Relaxed structures: I41/amd Sn(101) on P63/mmc K3As(0001)

6 cells of Sn(101) on 4 of K3As(0001), with [010] along [11-20]; the film is strained by −0.1% and −1.4% in the plane and +0.8% along its normal. The learned potential PET-MAD placed the film on the substrate, for up to three pairs of terminations. DFT then relaxed up to 6 Å on each side of the interface, with the rest of the substrate held and the rest of the film rigid, and the same atoms of each slab alone.

The interface (As20K60Sn60), relaxed in r2SCAN+rVV10:
140
Lattice="5.7547 0 0 0 19.9351 0 0 0 51.2" pbc="T T F"
K 0.006 3.327 6.664
K 2.884 8.311 6.664
K 0.006 13.295 6.664
K 2.884 18.279 6.664
K 0.006 0.001 8.422
As 2.871 1.655 8.416
K 2.884 4.985 8.422
As 5.748 6.639 8.416
K 0.006 9.969 8.422
As 2.871 11.622 8.416
K 2.884 14.953 8.422
As 5.748 16.606 8.416
K 5.753 3.322 10.162
K 2.876 8.306 10.162
K 5.753 13.289 10.162
K 2.876 18.273 10.162
K 2.877 1.661 11.846
K 0 6.645 11.846
K 2.877 11.629 11.846
K 0 16.613 11.846
K 0 0 13.555
As 0 3.322 13.555
K 2.877 4.984 13.555
As 2.877 8.306 13.555
K 0 9.968 13.555
As 0 13.29 13.555
K 2.877 14.951 13.555
As 2.877 18.274 13.555
K 2.877 1.661 15.265
K 0 6.645 15.265
K 2.877 11.629 15.265
K 0 16.613 15.265
K 0 3.322 16.931
K 2.877 8.306 16.931
K 0 13.29 16.931
K 2.877 18.274 16.931
K 0 0 18.64
As 2.877 1.661 18.64
K 2.877 4.984 18.64
As 0 6.645 18.64
K 0 9.968 18.64
As 2.877 11.629 18.64
K 2.877 14.951 18.64
As 0 16.613 18.64
K 0 3.322 20.35
K 2.877 8.306 20.35
K 0 13.29 20.35
K 2.877 18.274 20.35
K 2.877 1.661 22.016
K 0 6.645 22.016
K 2.877 11.629 22.016
K 0 16.613 22.016
K 0 0 23.725
As 0 3.322 23.725
K 2.877 4.984 23.725
As 2.877 8.306 23.725
K 0 9.968 23.725
As 0 13.29 23.725
K 2.877 14.951 23.725
As 2.877 18.274 23.725
K 2.877 1.661 25.434
K 0 6.645 25.434
K 2.877 11.629 25.434
K 0 16.613 25.434
K 0 3.246 27.066
K 0.001 13.212 27.105
K 2.88 18.293 27.105
K 2.877 8.378 27.173
As 0.003 16.566 28.525
K 2.88 14.888 28.718
As 0.001 6.695 28.759
As 2.878 11.561 28.843
As 2.878 1.681 28.905
K 2.878 5.005 29.121
K 0.001 19.75 29.392
K 0 10.015 29.522
K 0 3.129 30.312
K 0.003 13.955 30.502
K 2.876 17.638 30.535
K 2.877 8.183 30.677
Sn 5.752 6.14 31.486
Sn 2.88 11.858 31.585
Sn 2.878 1.829 31.782
Sn 2.867 4.898 32.608
Sn 2.882 14.691 32.586
Sn 0.003 11.346 32.723
Sn 0.003 18.544 32.672
Sn 0.005 8.459 33.222
Sn 0.001 1.685 33.348
Sn 0.005 15.632 33.451
Sn 2.881 18.994 33.594
Sn 2.883 9.47 33.76
Sn 2.884 6.659 35.069
Sn 0.01 4.281 35.187
Sn 2.882 14.347 35.44
Sn 2.885 1.073 35.586
Sn 0.007 11.406 35.619
Sn 0.006 17.864 35.586
Sn 0.007 7.315 35.975
Sn 0.005 14.231 36.22
Sn 2.883 17.261 36.203
Sn 0.008 0.821 36.272
Sn 2.886 3.875 36.266
Sn 2.884 10.773 36.314
Sn 0.006 3.034 38.294
Sn 2.883 6.357 38.294
Sn 0.006 9.68 38.294
Sn 2.883 13.002 38.294
Sn 0.006 16.325 38.294
Sn 2.883 19.647 38.294
Sn 2.882 2.642 39.028
Sn 0.005 5.964 39.028
Sn 2.882 9.287 39.028
Sn 0.005 12.609 39.028
Sn 2.882 15.932 39.028
Sn 0.005 19.254 39.028
Sn 0.004 1.532 41.101
Sn 2.882 4.855 41.101
Sn 0.004 8.177 41.101
Sn 2.882 11.5 41.101
Sn 0.004 14.822 41.101
Sn 2.882 18.145 41.101
Sn 2.884 1.131 41.874
Sn 0.006 4.453 41.874
Sn 2.884 7.776 41.874
Sn 0.006 11.098 41.874
Sn 2.884 14.421 41.874
Sn 0.006 17.743 41.874
Sn 0.012 0.152 43.86
Sn 2.889 3.474 43.86
Sn 0.012 6.797 43.86
Sn 2.889 10.119 43.86
Sn 0.012 13.442 43.86
Sn 2.889 16.764 43.86
Sn 0.009 3.026 44.592
Sn 2.886 6.349 44.592
Sn 0.009 9.671 44.592
Sn 2.886 12.994 44.592
Sn 0.009 16.316 44.592
Sn 2.886 19.639 44.592

The strained slab of I41/amd Sn(101) alone (Sn60), relaxed in r2SCAN+rVV10:
60
Lattice="5.7547 0 0 0 19.9351 0 0 0 25.6" pbc="T T F"
Sn 0.009 5.806 6.794
Sn 2.889 9.137 6.846
Sn 0.012 12.458 6.81
Sn 2.889 15.768 6.82
Sn 0.01 19.117 6.849
Sn 2.886 2.536 6.877
Sn 0.009 2.043 7.627
Sn 2.886 5.401 7.627
Sn 0.012 8.655 7.643
Sn 2.889 12.007 7.625
Sn 0.012 15.313 7.638
Sn 2.887 18.627 7.635
Sn 2.887 1.022 9.544
Sn 0.011 4.379 9.523
Sn 0.011 11.016 9.521
Sn 2.89 14.336 9.536
Sn 0.011 17.647 9.543
Sn 2.888 7.696 9.563
Sn 0.009 0.65 10.371
Sn 2.888 3.968 10.355
Sn 0.011 7.297 10.389
Sn 2.888 10.625 10.371
Sn 0.012 13.937 10.381
Sn 2.888 17.259 10.383
Sn 0.011 2.874 12.454
Sn 2.888 6.196 12.454
Sn 0.011 9.519 12.454
Sn 2.888 12.841 12.454
Sn 0.011 16.164 12.454
Sn 2.888 19.486 12.454
Sn 2.887 2.481 13.188
Sn 0.01 5.804 13.188
Sn 2.887 9.126 13.188
Sn 0.01 12.449 13.188
Sn 2.887 15.771 13.188
Sn 0.01 19.094 13.188
Sn 0.009 1.372 15.26
Sn 2.886 4.694 15.26
Sn 0.009 8.017 15.26
Sn 2.886 11.339 15.26
Sn 0.009 14.662 15.26
Sn 2.886 17.984 15.26
Sn 2.889 0.97 16.034
Sn 0.011 4.293 16.034
Sn 2.889 7.615 16.034
Sn 0.011 10.938 16.034
Sn 2.889 14.26 16.034
Sn 0.011 17.583 16.034
Sn 2.895 3.313 18.02
Sn 0.017 6.636 18.02
Sn 2.895 9.959 18.02
Sn 0.017 13.281 18.02
Sn 2.895 16.604 18.02
Sn 0.017 19.926 18.02
Sn 0.014 2.866 18.752
Sn 2.891 6.188 18.752
Sn 0.014 9.511 18.752
Sn 2.891 12.833 18.752
Sn 0.014 16.156 18.752
Sn 2.891 19.478 18.752
